Relaxed structures: Cs4Ca2Cl4IBr3

A uniaxial stress strained Cs4Ca2Cl4IBr3 along [010]. Positive strain is tensile. Indices refer to the conventional cell of the ordered crystal (Amm2). On the tetragonal axes of the simpler crystal in which Br and I aren't told apart, [010] is of the type <110>. The atoms and the rest of the lattice relaxed, so that the only stress is the imposed one.

Cs4Ca2Cl4IBr3 (Amm2), relaxed in HSE06 (VASP):
{"group": "Amm2", "cell": {"a": 7.718, "b": 7.72, "c": 18.564}, "sites": [["Br", "2a", 0, 0, 0.1572], ["Br", "2a", 0, 0, 0.8439], ["Br", "2b", 0.5, 0, 0.6598], ["Ca", "2a", 0, 0, 0.0007], ["Ca", "2b", 0.5, 0, 0.5051], ["Cl", "8f", 0.2499, 0.249, 0.5008], ["Cs", "2a", 0, 0, 0.3602], ["Cs", "2a", 0, 0, 0.6428], ["Cs", "2b", 0.5, 0, 0.132], ["Cs", "2b", 0.5, 0, 0.8607], ["I", "2b", 0.5, 0, 0.3343]]}

Cs4Ca2Cl4IBr3 (Amm2), relaxed in PBEsol (VASP):
{"group": "Amm2", "cell": {"a": 7.587, "b": 7.586, "c": 18.104}, "sites": [["Br", "2a", 0, 0, 0.1589], ["Br", "2a", 0, 0, 0.8422], ["Br", "2b", 0.5, 0, 0.6617], ["Ca", "2a", 0, 0, 0.0007], ["Ca", "2b", 0.5, 0, 0.5053], ["Cl", "8f", 0.2495, 0.2488, 0.5006], ["Cs", "2a", 0, 0, 0.3611], ["Cs", "2a", 0, 0, 0.6417], ["Cs", "2b", 0.5, 0, 0.1308], ["Cs", "2b", 0.5, 0, 0.8619], ["I", "2b", 0.5, 0, 0.3332]]}

Cs4Ca2Cl4IBr3 (Amm2), relaxed in r2SCAN (VASP):
{"group": "Amm2", "cell": {"a": 7.681, "b": 7.681, "c": 18.391}, "sites": [["Br", "2a", 0, 0, 0.1583], ["Br", "2a", 0, 0, 0.8429], ["Br", "2b", 0.5, 0, 0.6609], ["Ca", "2a", 0, 0, 0.0007], ["Ca", "2b", 0.5, 0, 0.5051], ["Cl", "8f", 0.2495, 0.2488, 0.5007], ["Cs", "2a", 0, 0, 0.3611], ["Cs", "2a", 0, 0, 0.6419], ["Cs", "2b", 0.5, 0, 0.131], ["Cs", "2b", 0.5, 0, 0.8619], ["I", "2b", 0.5, 0, 0.3334]]}

Cs4Ca2Cl4IBr3 (Amm2), -1% uniaxial strain along [010], relaxed in HSE06 (VASP):
{"group": "Amm2", "cell": {"a": 7.747, "b": 7.643, "c": 18.594}, "sites": [["Br", "2a", 0, 0, 0.1561], ["Br", "2a", 0, 0, 0.8428], ["Br", "2b", 0.5, 0, 0.3403], ["Ca", "2a", 0, 0, 0.9993], ["Ca", "2b", 0.5, 0, 0.4949], ["Cl", "8f", 0.2499, 0.249, 0.4992], ["Cs", "2a", 0, 0, 0.357], ["Cs", "2a", 0, 0, 0.6401], ["Cs", "2b", 0.5, 0, 0.1392], ["Cs", "2b", 0.5, 0, 0.8677], ["I", "2b", 0.5, 0, 0.6657]]}

Cs4Ca2Cl4IBr3 (Amm2), -1% uniaxial strain along [010], relaxed in PBEsol (VASP):
{"group": "Amm2", "cell": {"a": 7.618, "b": 7.511, "c": 18.129}, "sites": [["Br", "2a", 0, 0, 0.1578], ["Br", "2a", 0, 0, 0.8412], ["Br", "2b", 0.5, 0, 0.3383], ["Ca", "2a", 0, 0, 0.9994], ["Ca", "2b", 0.5, 0, 0.4947], ["Cl", "8f", 0.2495, 0.2488, 0.4994], ["Cs", "2a", 0, 0, 0.3581], ["Cs", "2a", 0, 0, 0.6393], ["Cs", "2b", 0.5, 0, 0.138], ["Cs", "2b", 0.5, 0, 0.8689], ["I", "2b", 0.5, 0, 0.6668]]}

Cs4Ca2Cl4IBr3 (Amm2), -1% uniaxial strain along [010], relaxed in r2SCAN (VASP):
{"group": "Amm2", "cell": {"a": 7.709, "b": 7.604, "c": 18.418}, "sites": [["Br", "2a", 0, 0, 0.157], ["Br", "2a", 0, 0, 0.8418], ["Br", "2b", 0.5, 0, 0.3392], ["Ca", "2a", 0, 0, 0.9993], ["Ca", "2b", 0.5, 0, 0.4949], ["Cl", "8f", 0.2495, 0.2488, 0.4993], ["Cs", "2a", 0, 0, 0.3579], ["Cs", "2a", 0, 0, 0.6392], ["Cs", "2b", 0.5, 0, 0.1381], ["Cs", "2b", 0.5, 0, 0.8687], ["I", "2b", 0.5, 0, 0.6666]]}

Cs4Ca2Cl4IBr3 (Amm2), -0.5% uniaxial strain along [010], relaxed in HSE06 (VASP):
{"group": "Amm2", "cell": {"a": 7.733, "b": 7.681, "c": 18.58}, "sites": [["Br", "2a", 0, 0, 0.1561], ["Br", "2a", 0, 0, 0.8428], ["Br", "2b", 0.5, 0, 0.3402], ["Ca", "2a", 0, 0, 0.9993], ["Ca", "2b", 0.5, 0, 0.4949], ["Cl", "8f", 0.2499, 0.249, 0.4992], ["Cs", "2a", 0, 0, 0.3571], ["Cs", "2a", 0, 0, 0.64], ["Cs", "2b", 0.5, 0, 0.1393], ["Cs", "2b", 0.5, 0, 0.8678], ["I", "2b", 0.5, 0, 0.6657]]}

Cs4Ca2Cl4IBr3 (Amm2), -0.5% uniaxial strain along [010], relaxed in PBEsol (VASP):
{"group": "Amm2", "cell": {"a": 7.602, "b": 7.548, "c": 18.117}, "sites": [["Br", "2a", 0, 0, 0.1578], ["Br", "2a", 0, 0, 0.8411], ["Br", "2b", 0.5, 0, 0.3383], ["Ca", "2a", 0, 0, 0.9993], ["Ca", "2b", 0.5, 0, 0.4947], ["Cl", "8f", 0.2495, 0.2488, 0.4994], ["Cs", "2a", 0, 0, 0.3582], ["Cs", "2a", 0, 0, 0.6391], ["Cs", "2b", 0.5, 0, 0.138], ["Cs", "2b", 0.5, 0, 0.869], ["I", "2b", 0.5, 0, 0.6668]]}

Cs4Ca2Cl4IBr3 (Amm2), -0.5% uniaxial strain along [010], relaxed in r2SCAN (VASP):
{"group": "Amm2", "cell": {"a": 7.695, "b": 7.642, "c": 18.405}, "sites": [["Br", "2a", 0, 0, 0.1571], ["Br", "2a", 0, 0, 0.8418], ["Br", "2b", 0.5, 0, 0.3391], ["Ca", "2a", 0, 0, 0.9993], ["Ca", "2b", 0.5, 0, 0.4949], ["Cl", "8f", 0.2495, 0.2488, 0.4993], ["Cs", "2a", 0, 0, 0.358], ["Cs", "2a", 0, 0, 0.6391], ["Cs", "2b", 0.5, 0, 0.1381], ["Cs", "2b", 0.5, 0, 0.8689], ["I", "2b", 0.5, 0, 0.6666]]}

Cs4Ca2Cl4IBr3 (Amm2), +0.5% uniaxial strain along [010], relaxed in HSE06 (VASP):
{"group": "Amm2", "cell": {"a": 7.704, "b": 7.759, "c": 18.549}, "sites": [["Br", "2a", 0, 0, 0.1573], ["Br", "2a", 0, 0, 0.8439], ["Br", "2b", 0.5, 0, 0.6598], ["Ca", "2a", 0, 0, 0.0008], ["Ca", "2b", 0.5, 0, 0.505], ["Cl", "8f", 0.2499, 0.249, 0.5008], ["Cs", "2a", 0, 0, 0.3603], ["Cs", "2a", 0, 0, 0.6427], ["Cs", "2b", 0.5, 0, 0.1319], ["Cs", "2b", 0.5, 0, 0.8607], ["I", "2b", 0.5, 0, 0.3343]]}

Cs4Ca2Cl4IBr3 (Amm2), +0.5% uniaxial strain along [010], relaxed in PBEsol (VASP):
{"group": "Amm2", "cell": {"a": 7.572, "b": 7.624, "c": 18.092}, "sites": [["Br", "2a", 0, 0, 0.159], ["Br", "2a", 0, 0, 0.8422], ["Br", "2b", 0.5, 0, 0.6618], ["Ca", "2a", 0, 0, 0.0007], ["Ca", "2b", 0.5, 0, 0.5052], ["Cl", "8f", 0.2495, 0.2488, 0.5006], ["Cs", "2a", 0, 0, 0.3612], ["Cs", "2a", 0, 0, 0.6416], ["Cs", "2b", 0.5, 0, 0.1307], ["Cs", "2b", 0.5, 0, 0.8619], ["I", "2b", 0.5, 0, 0.3332]]}

Cs4Ca2Cl4IBr3 (Amm2), +0.5% uniaxial strain along [010], relaxed in r2SCAN (VASP):
{"group": "Amm2", "cell": {"a": 7.667, "b": 7.719, "c": 18.378}, "sites": [["Br", "2a", 0, 0, 0.1583], ["Br", "2a", 0, 0, 0.8429], ["Br", "2b", 0.5, 0, 0.6609], ["Ca", "2a", 0, 0, 0.0007], ["Ca", "2b", 0.5, 0, 0.505], ["Cl", "8f", 0.2495, 0.2488, 0.5007], ["Cs", "2a", 0, 0, 0.3612], ["Cs", "2a", 0, 0, 0.6418], ["Cs", "2b", 0.5, 0, 0.1308], ["Cs", "2b", 0.5, 0, 0.8619], ["I", "2b", 0.5, 0, 0.3334]]}

Cs4Ca2Cl4IBr3 (Amm2), +1% uniaxial strain along [010], relaxed in HSE06 (VASP):
{"group": "Amm2", "cell": {"a": 7.691, "b": 7.797, "c": 18.534}, "sites": [["Br", "2a", 0, 0, 0.1573], ["Br", "2a", 0, 0, 0.8439], ["Br", "2b", 0.5, 0, 0.6599], ["Ca", "2a", 0, 0, 0.0008], ["Ca", "2b", 0.5, 0, 0.505], ["Cl", "8f", 0.2499, 0.249, 0.5009], ["Cs", "2a", 0, 0, 0.3605], ["Cs", "2a", 0, 0, 0.6426], ["Cs", "2b", 0.5, 0, 0.1317], ["Cs", "2b", 0.5, 0, 0.8607], ["I", "2b", 0.5, 0, 0.3343]]}

Cs4Ca2Cl4IBr3 (Amm2), +1% uniaxial strain along [010], relaxed in PBEsol (VASP):
{"group": "Amm2", "cell": {"a": 7.557, "b": 7.662, "c": 18.079}, "sites": [["Br", "2a", 0, 0, 0.159], ["Br", "2a", 0, 0, 0.8422], ["Br", "2b", 0.5, 0, 0.6618], ["Ca", "2a", 0, 0, 0.0007], ["Ca", "2b", 0.5, 0, 0.5052], ["Cl", "8f", 0.2495, 0.2488, 0.5007], ["Cs", "2a", 0, 0, 0.3614], ["Cs", "2a", 0, 0, 0.6415], ["Cs", "2b", 0.5, 0, 0.1305], ["Cs", "2b", 0.5, 0, 0.8619], ["I", "2b", 0.5, 0, 0.3331]]}

Cs4Ca2Cl4IBr3 (Amm2), +1% uniaxial strain along [010], relaxed in r2SCAN (VASP):
{"group": "Amm2", "cell": {"a": 7.654, "b": 7.758, "c": 18.365}, "sites": [["Br", "2a", 0, 0, 0.1583], ["Br", "2a", 0, 0, 0.8429], ["Br", "2b", 0.5, 0, 0.6609], ["Ca", "2a", 0, 0, 0.0007], ["Ca", "2b", 0.5, 0, 0.505], ["Cl", "8f", 0.2495, 0.2488, 0.5008], ["Cs", "2a", 0, 0, 0.3614], ["Cs", "2a", 0, 0, 0.6417], ["Cs", "2b", 0.5, 0, 0.1307], ["Cs", "2b", 0.5, 0, 0.8619], ["I", "2b", 0.5, 0, 0.3334]]}

Cs4Ca2Cl4IBr3 (Amm2), +1% uniaxial strain along [010], other dimensions held, relaxed in HSE06 (VASP):
{"group": "Amm2", "cell": {"a": 7.718, "b": 7.797, "c": 18.563}, "sites": [["Br", "2a", 0, 0, 0.1571], ["Br", "2a", 0, 0, 0.8441], ["Br", "2b", 0.5, 0, 0.6596], ["Ca", "2a", 0, 0, 0.0008], ["Ca", "2b", 0.5, 0, 0.505], ["Cl", "8f", 0.2499, 0.249, 0.5009], ["Cs", "2a", 0, 0, 0.3605], ["Cs", "2a", 0, 0, 0.6426], ["Cs", "2b", 0.5, 0, 0.1317], ["Cs", "2b", 0.5, 0, 0.8608], ["I", "2b", 0.5, 0, 0.3344]]}

Cs4Ca2Cl4IBr3 (Amm2), +1% uniaxial strain along [010], other dimensions held, relaxed in PBEsol (VASP):
{"group": "Amm2", "cell": {"a": 7.587, "b": 7.662, "c": 18.103}, "sites": [["Br", "2a", 0, 0, 0.1588], ["Br", "2a", 0, 0, 0.8423], ["Br", "2b", 0.5, 0, 0.6616], ["Ca", "2a", 0, 0, 0.0007], ["Ca", "2b", 0.5, 0, 0.5052], ["Cl", "8f", 0.2495, 0.2488, 0.5007], ["Cs", "2a", 0, 0, 0.3614], ["Cs", "2a", 0, 0, 0.6414], ["Cs", "2b", 0.5, 0, 0.1305], ["Cs", "2b", 0.5, 0, 0.862], ["I", "2b", 0.5, 0, 0.3333]]}

Cs4Ca2Cl4IBr3 (Amm2), +1% uniaxial strain along [010], other dimensions held, relaxed in r2SCAN (VASP):
{"group": "Amm2", "cell": {"a": 7.68, "b": 7.758, "c": 18.393}, "sites": [["Br", "2a", 0, 0, 0.1581], ["Br", "2a", 0, 0, 0.8431], ["Br", "2b", 0.5, 0, 0.6607], ["Ca", "2a", 0, 0, 0.0007], ["Ca", "2b", 0.5, 0, 0.505], ["Cl", "8f", 0.2495, 0.2488, 0.5008], ["Cs", "2a", 0, 0, 0.3615], ["Cs", "2a", 0, 0, 0.6416], ["Cs", "2b", 0.5, 0, 0.1307], ["Cs", "2b", 0.5, 0, 0.862], ["I", "2b", 0.5, 0, 0.3335]]}
